Relaxed surfaces of SbSr2S2 (P4/nmm)

Miller indices refer to the conventional cell with roughly a = 4.3 Å, c = 15.0 Å. A slab's termination, or an adsorbate's site, needn't be the most stable one. Unless it was free, the lattice is the bulk crystal's, which may come from another functional.

A (001) slab (4 S, 2 Sb and 4 Sr atoms), relaxed in r2SCAN+rVV10 with the first 2 atoms held:
10
Lattice="4.2048 0 0 0 4.2048 0 0 0 27.9338" pbc="T T F"
S 1.051 1.051 13.742
Sr 3.154 3.154 13.724
S 1.051 1.051 7.692
Sr 3.154 3.154 7.746
Sr 1.051 1.051 10.706
S 3.154 3.154 10.709
Sr 1.051 1.051 16.745
S 3.154 3.154 16.706
Sb 3.154 1.051 20.202
Sb 1.051 3.154 20.202
